Relaxed structures from a DFT study of a Si dangling bond (backed by three Si, a model of the Pb1 centre) near the interface of SiO2 on Si(001) (model 2)

They can include metastable forms and reference structures, such as a clean host or a free molecule. Learned potentials proposed many of the starting structures, and made any amorphous part.

A reaction's end (H6O84Si167), relaxed in HSE06:
257
Lattice="12.1738 0 0 0 12.1738 0 0.0833 -0.0539 29.9199" pbc="T T T"
H 12.098 8.158 0.072
Si 9.047 6.94 0.232
Si 7.029 10.742 0.555
Si 4.106 5.251 0.687
O 7.835 7.922 0.693
Si 0.932 0.403 0.839
O 8.597 5.567 0.956
Si 10.052 3.006 1.113
O 3.891 6.799 1.09
Si 11.144 7.745 1.113
H 3.525 1.224 1.169
Si 4.913 1.752 1.247
Si 0.011 4.096 1.239
O 2.044 11.426 1.173
Si 10.911 11.636 1.286
O 2.986 9.097 1.908
Si 7.311 8.842 1.962
Si 6.153 0.046 2.229
Si 1.129 2.335 2.308
Si 8.734 4.587 2.258
Si 4.741 3.756 2.384
Si 3.544 7.652 2.436
Si 9.922 1.145 2.501
Si 12.045 6.065 2.484
Si 10.991 9.646 2.486
Si 2.514 10.56 2.475
Si 5.588 8.005 3.528
Si 6.737 4.268 3.553
Si 9.029 9.187 3.636
Si 4.357 11.493 3.628
Si 7.931 0.657 3.651
Si 2.956 3.002 3.686
Si 1.792 6.674 3.715
Si 10.271 5.456 3.842
Si 0.635 10.216 3.843
Si 11.648 1.812 3.887
Si 6.13 6.125 4.907
Si 3.679 1.162 4.981
Si 7.308 2.474 5.003
Si 4.94 9.715 5.033
Si 8.492 10.992 5.03
Si 2.39 4.835 5.056
Si 9.636 7.349 5.057
Si 0.048 12.103 5.136
Si 10.972 3.652 5.17
Si 1.222 8.425 5.18
Si 4.29 5.476 6.312
Si 1.895 0.56 6.42
Si 5.486 1.827 6.356
Si 9.112 3.03 6.433
Si 7.855 6.701 6.414
Si 11.499 7.884 6.44
Si 3.103 9.091 6.412
Si 6.706 10.359 6.416
Si 10.336 11.536 6.41
Si 0.618 4.268 6.492
Si 6.095 0.011 7.743
Si 4.882 3.657 7.718
Si 3.68 7.267 7.748
Si 9.74 1.19 7.765
Si 1.252 2.395 7.772
Si 8.501 4.87 7.768
Si 12.142 6.086 7.821
Si 7.279 8.528 7.774
Si 10.938 9.725 7.785
Si 2.483 10.918 7.777
Si 7.922 0.581 9.111
Si 11.587 1.774 9.116
Si 3.069 3.035 9.115
Si 6.688 4.246 9.125
Si 1.833 6.712 9.12
Si 5.464 7.914 9.132
Si 9.109 9.116 9.125
Si 0.622 10.33 9.113
Si 4.292 11.57 9.12
Si 10.319 5.458 9.155
Si 3.669 1.201 10.489
Si 7.29 2.386 10.461
Si 10.945 3.595 10.458
Si 2.443 4.872 10.452
Si 6.101 6.096 10.472
Si 9.727 7.314 10.488
Si 1.226 8.533 10.503
Si 4.87 9.755 10.486
Si 8.528 10.943 10.487
Si 12.196 12.13 10.506
Si 9.12 2.954 11.804
Si 0.602 4.247 11.778
Si 4.275 5.48 11.808
Si 7.911 6.727 11.846
Si 11.546 7.937 11.847
Si 6.696 10.367 11.833
Si 1.86 0.562 11.867
Si 5.487 1.787 11.86
Si 3.045 9.185 11.859
Si 10.365 11.499 11.863
Si 1.248 2.439 13.125
Si 8.502 4.817 13.077
Si 12.124 6.066 13.117
Si 3.69 7.334 13.128
Si 9.712 1.13 13.199
Si 4.907 3.655 13.162
Si 7.352 8.601 13.206
Si 10.983 9.72 13.314
Si 2.432 10.942 13.339
Si 6.034 12.122 13.255
Si 11.599 1.79 14.433
Si 10.273 5.417 14.447
Si 1.802 6.737 14.36
Si 3.083 3.035 14.477
Si 6.745 4.259 14.511
Si 5.519 7.959 14.495
Si 7.874 0.51 14.584
Si 9.135 9.164 14.687
Si 4.267 11.496 14.739
Si 0.602 10.344 14.755
Si 2.546 4.98 15.663
Si 7.401 2.433 15.835
Si 10.971 3.591 15.76
Si 6.36 6.2 15.787
Si 9.403 7.108 15.841
Si 3.664 1.283 15.94
Si 12.154 0.145 15.998
Si 1.16 8.343 15.955
Si 4.86 9.564 16.102
Si 8.489 10.98 16.142
O 7.872 6.65 16.405
Si 0.614 4.481 16.919
Si 4.229 6.032 16.991
Si 11.483 7.28 17.1
Si 10.106 0.27 17.224
Si 5.561 1.985 17.174
Si 9.35 2.594 17.166
Si 1.793 0.923 17.325
Si 3.211 8.212 17.267
Si 6.745 9.963 17.53
O 12.117 5.846 17.558
O 5.318 3.34 18.038
O 6.001 0.849 18.238
H 2.163 11.975 18.221
Si 1.466 3.014 18.489
O 11.328 8.059 18.507
O 9.124 3.355 18.627
Si 4.277 4.408 18.663
O 2.995 8.492 18.876
O 2.901 3.615 18.996
Si 6.016 11.612 19.007
O 9.94 10.16 19.146
Si 7.283 8.405 19.343
O 8.834 7.863 19.417
Si 10.501 11.656 19.383
O 6.26 7.136 19.492
Si 10.252 8.638 19.535
O 4.535 11.37 19.623
O 0.499 2.957 19.786
O 12.067 11.701 19.845
O 4.885 4.941 20.061
Si 8.911 3.204 20.229
O 7.066 11.703 20.24
O 7.905 1.977 20.506
Si 2.941 8.31 20.485
O 9.648 0.059 20.632
Si 5.388 6.361 20.636
H 7.063 9.226 20.554
O 2.332 0.017 20.798
O 10.33 2.885 20.922
O 1.447 7.892 20.939
Si 8.126 0.462 21.013
O 8.258 4.491 20.969
O 4.077 7.257 20.984
O 10.985 8.649 20.962
Si 3.654 11.259 20.967
Si 11.91 2.766 21.185
O 3.24 9.723 21.187
Si 0.755 12.112 21.165
Si 12.204 7.904 21.72
O 0.187 1.326 21.754
O 11.715 6.373 21.822
O 6.32 5.985 21.914
O 4.542 11.695 22.234
O 0.116 3.855 22.295
Si 7.35 4.782 22.294
O 0.632 10.992 22.293
H 7.945 0.326 22.459
O 6.592 3.414 22.742
Si 12.004 5.284 22.963
O 0.124 8.638 23.169
O 8.252 5.214 23.573
Si 12.223 10.21 23.56
O 4.984 1.559 23.732
O 1.143 5.776 23.739
Si 4.606 -0.002 23.769
O 10.712 10.738 23.808
O 10.809 5.295 24.03
Si 6.113 2.642 24.083
O 3.16 11.919 24.443
Si 9.417 4.791 24.623
O 5.722 11.385 24.615
O 7.329 1.869 24.836
O 9.544 3.181 24.756
O 8.21 10.625 24.792
O 0.977 10.496 24.86
O 3.225 5.228 25.036
O 5.603 6.348 24.965
O 6.323 8.871 24.972
Si 9.726 11.093 25.038
O 5.463 3.739 25.06
O 9.652 0.536 25.227
Si 1.642 5.404 25.212
Si 6.726 10.383 25.36
Si 8.829 1.915 25.453
Si 4.736 5.092 25.5
Si 2.386 10.984 25.499
O 0.971 3.981 25.641
Si 6.035 7.593 25.897
O 3.302 9.715 25.903
O 9.178 5.469 26.077
O 1.263 6.622 26.212
O 10.31 10.192 26.242
O 2.902 2.447 26.573
Si 1.375 2.912 26.795
O 7.355 7.236 26.753
O 0.442 1.564 26.856
O 4.834 7.899 26.93
O 2.131 11.761 26.887
O 8.767 2.209 27.038
O 6.656 10.545 26.987
O 4.736 5.14 27.115
H 3.617 2.635 27.186
Si 8.261 6.018 27.293
Si 3.72 8.994 27.297
O 12.013 8.508 27.515
Si 1.081 7.433 27.602
Si 11.124 9.879 27.589
Si 0.896 0.232 27.692
O 7.298 4.799 27.775
O 2.416 8.294 27.939
O 12.003 11.21 27.873
O 5.418 2.905 28.102
O 1.16 3.696 28.174
Si 5.763 4.494 28.162
O 5.484 0.28 28.294
O 4.42 10.035 28.334
Si 5.827 10.859 28.371
O 9.287 0.154 28.533
O 9.129 6.579 28.545
Si 8.866 1.715 28.555
O 0.909 6.282 28.746
O 10.003 9.791 28.778
Si 5.849 1.661 29.061
O 1.271 0.728 29.19
O 7.442 1.802 29.304
Si 1.301 4.797 29.322
O 9.851 2.652 29.426
O 5.473 5.116 29.613
Si 9.394 11.091 29.609
O 2.861 4.743 29.802

A reaction's end (H6O84Si167), relaxed in HSE06:
257
Lattice="12.1738 0 0 0 12.1738 0 0.0833 -0.0539 29.9199" pbc="T T T"
Si 8.857 6.861 0.135
H 10.257 7.417 0.42
Si 7.044 10.747 0.572
Si 4.129 5.272 0.688
O 7.777 7.899 0.695
Si 0.945 0.407 0.854
O 8.587 5.524 0.947
Si 11.915 7.994 1.036
Si 10.077 3.014 1.126
O 3.965 6.823 1.108
H 3.543 1.228 1.204
O 2.072 11.445 1.193
Si 4.933 1.753 1.255
Si 0.026 4.129 1.267
Si 10.941 11.624 1.322
O 3.003 9.107 1.931
Si 7.326 8.851 1.987
Si 6.178 0.056 2.244
Si 1.146 2.354 2.312
Si 8.757 4.58 2.289
Si 4.767 3.767 2.379
Si 9.952 1.151 2.51
Si 12.069 6.132 2.494
Si 3.578 7.664 2.453
Si 11.082 9.628 2.511
Si 2.544 10.579 2.494
Si 6.755 4.274 3.568
Si 5.612 8.023 3.556
Si 9.088 9.171 3.621
Si 4.387 11.506 3.644
Si 7.961 0.667 3.658
Si 2.981 3.016 3.687
Si 1.831 6.677 3.736
Si 10.299 5.49 3.841
Si 11.673 1.831 3.896
Si 0.681 10.259 3.885
Si 6.155 6.134 4.923
Si 3.704 1.179 4.988
Si 7.332 2.479 5.014
Si 8.53 10.986 5.015
Si 2.425 4.84 5.073
Si 9.661 7.36 5.074
Si 4.966 9.733 5.055
Si 10.994 3.675 5.167
Si 1.257 8.439 5.191
Si 0.077 12.137 5.164
Si 4.319 5.485 6.329
Si 1.927 0.584 6.439
Si 5.51 1.837 6.367
Si 9.139 3.043 6.437
Si 7.88 6.71 6.427
Si 11.531 7.896 6.447
Si 3.13 9.103 6.43
Si 6.745 10.369 6.419
Si 10.36 11.544 6.414
Si 0.641 4.281 6.497
Si 6.124 0.019 7.748
Si 4.908 3.665 7.732
Si 9.761 1.198 7.768
Si 1.276 2.413 7.786
Si 8.524 4.878 7.778
Si 12.167 6.097 7.828
Si 3.706 7.277 7.762
Si 7.302 8.538 7.783
Si 10.963 9.735 7.79
Si 2.507 10.932 7.788
Si 7.946 0.592 9.118
Si 11.607 1.782 9.121
Si 3.092 3.048 9.127
Si 6.713 4.254 9.137
Si 1.856 6.721 9.13
Si 5.488 7.923 9.143
Si 9.133 9.124 9.131
Si 0.644 10.341 9.121
Si 4.319 11.579 9.127
Si 10.343 5.466 9.161
Si 3.691 1.209 10.495
Si 7.311 2.393 10.47
Si 10.965 3.601 10.464
Si 2.464 4.882 10.463
Si 6.122 6.105 10.482
Si 9.747 7.321 10.494
Si 1.246 8.542 10.509
Si 4.891 9.763 10.494
Si 8.548 10.951 10.491
Si 0.041 12.139 10.513
Si 9.14 2.961 11.812
Si 0.621 4.253 11.784
Si 4.295 5.489 11.818
Si 6.717 10.373 11.839
Si 1.88 0.568 11.871
Si 5.507 1.794 11.867
Si 7.931 6.734 11.854
Si 11.564 7.944 11.852
Si 3.064 9.192 11.864
Si 10.384 11.505 11.868
Si 1.266 2.443 13.129
Si 8.518 4.823 13.084
Si 12.138 6.072 13.121
Si 3.706 7.342 13.135
Si 9.728 1.134 13.205
Si 4.924 3.661 13.168
Si 7.369 8.607 13.213
Si 10.997 9.725 13.319
Si 2.447 10.947 13.343
Si 6.051 12.127 13.259
Si 11.616 1.793 14.436
Si 1.815 6.743 14.363
Si 3.099 3.038 14.482
Si 6.761 4.263 14.519
Si 10.288 5.423 14.45
Si 5.535 7.965 14.5
Si 7.889 0.513 14.589
Si 9.15 9.17 14.696
Si 4.282 11.499 14.74
Si 0.616 10.347 14.757
Si 2.559 4.984 15.662
Si 7.412 2.434 15.841
Si 10.983 3.595 15.76
Si 6.373 6.204 15.793
Si 9.415 7.111 15.847
Si 3.677 1.283 15.941
Si 12.166 0.146 16.001
Si 1.168 8.346 15.959
Si 4.871 9.568 16.105
Si 8.5 10.984 16.151
O 7.885 6.654 16.411
Si 0.626 4.483 16.915
Si 4.238 6.036 16.993
Si 11.494 7.28 17.107
Si 10.119 0.275 17.228
Si 5.571 1.984 17.18
Si 9.363 2.597 17.166
Si 1.806 0.919 17.324
Si 3.219 8.217 17.267
Si 6.75 9.968 17.538
O 12.133 5.847 17.56
O 5.321 3.342 18.036
H 2.175 11.975 18.227
O 6.005 0.853 18.251
Si 1.47 3.008 18.479
O 11.331 8.049 18.519
O 9.135 3.359 18.627
Si 4.275 4.406 18.659
O 2.999 8.502 18.874
O 2.9 3.611 18.995
Si 6.018 11.614 19.018
O 9.945 10.16 19.13
Si 7.28 8.406 19.349
O 8.832 7.866 19.422
Si 10.51 11.653 19.384
O 6.256 7.137 19.496
Si 10.251 8.641 19.535
O 4.537 11.374 19.636
O 0.488 2.939 19.765
O 12.074 11.691 19.854
O 4.878 4.939 20.057
Si 8.911 3.201 20.225
O 7.069 11.697 20.251
O 7.915 1.966 20.496
Si 2.935 8.313 20.481
O 9.655 0.048 20.637
Si 5.376 6.359 20.631
H 7.058 9.222 20.563
O 2.331 0.013 20.82
O 10.329 2.898 20.931
O 1.44 7.898 20.928
Si 8.134 0.455 21.016
O 8.233 4.478 20.961
O 4.065 7.253 20.979
O 10.979 8.668 20.965
Si 3.655 11.256 20.98
Si 11.912 2.766 21.173
O 3.237 9.721 21.192
Si 0.752 12.11 21.179
Si 12.197 7.91 21.71
O 0.183 1.33 21.753
O 11.704 6.379 21.792
O 6.297 5.972 21.913
O 4.546 11.679 22.25
O 0.141 3.867 22.264
Si 7.312 4.754 22.278
O 0.614 11.002 22.316
H 7.955 0.329 22.464
O 6.557 3.383 22.721
Si 11.979 5.285 22.931
O 0.123 8.632 23.164
O 8.198 5.176 23.569
Si 12.207 10.199 23.571
O 4.949 1.554 23.744
Si 4.59 -0.01 23.783
O 1.073 5.799 23.757
O 10.688 10.703 23.822
O 10.755 5.264 23.961
Si 6.08 2.637 24.08
O 3.143 11.893 24.445
Si 9.386 4.74 24.579
O 5.716 11.408 24.644
O 9.531 3.132 24.71
O 8.183 10.559 24.799
O 7.292 1.881 24.859
O 5.454 6.36 24.919
O 0.954 10.484 24.876
O 5.43 3.751 25.037
O 3.134 5.159 25.009
O 6.227 8.876 24.95
Si 9.692 11.054 25.045
O 9.595 0.497 25.217
Si 1.567 5.413 25.227
Si 8.807 1.893 25.447
Si 6.692 10.363 25.367
Si 4.644 5.073 25.471
Si 2.361 10.98 25.514
O 0.858 4.018 25.694
Si 5.94 7.581 25.849
O 3.274 9.717 25.943
O 9.154 5.407 26.04
O 1.254 6.657 26.215
O 10.281 10.181 26.265
O 2.846 2.472 26.451
O 7.292 7.176 26.631
Si 1.332 2.917 26.792
O 0.395 1.573 26.887
O 4.799 7.887 26.948
O 2.104 11.787 26.885
O 8.802 2.205 27.029
O 6.639 10.506 26.998
H 3.553 2.526 27.099
O 4.643 5.121 27.088
Si 8.163 5.949 27.187
Si 3.693 8.986 27.331
O 11.978 8.501 27.534
Si 1.053 7.437 27.624
Si 11.101 9.877 27.611
Si 0.868 0.236 27.706
O 7.203 4.732 27.662
O 11.983 11.209 27.882
O 2.389 8.291 27.978
O 5.326 2.871 28.09
Si 5.678 4.459 28.114
O 1.235 3.654 28.21
O 5.481 0.257 28.301
O 4.413 10.016 28.367
Si 5.823 10.836 28.388
O 8.969 6.522 28.475
O 9.291 0.177 28.58
Si 8.866 1.737 28.559
O 0.865 6.242 28.717
O 9.981 9.799 28.801
Si 5.826 1.652 29.051
O 1.27 0.72 29.199
O 7.418 1.843 29.257
Si 1.305 4.788 29.333
O 9.832 2.685 29.441
O 5.462 5.111 29.568
Si 9.407 11.105 29.645
O 2.856 4.801 29.837
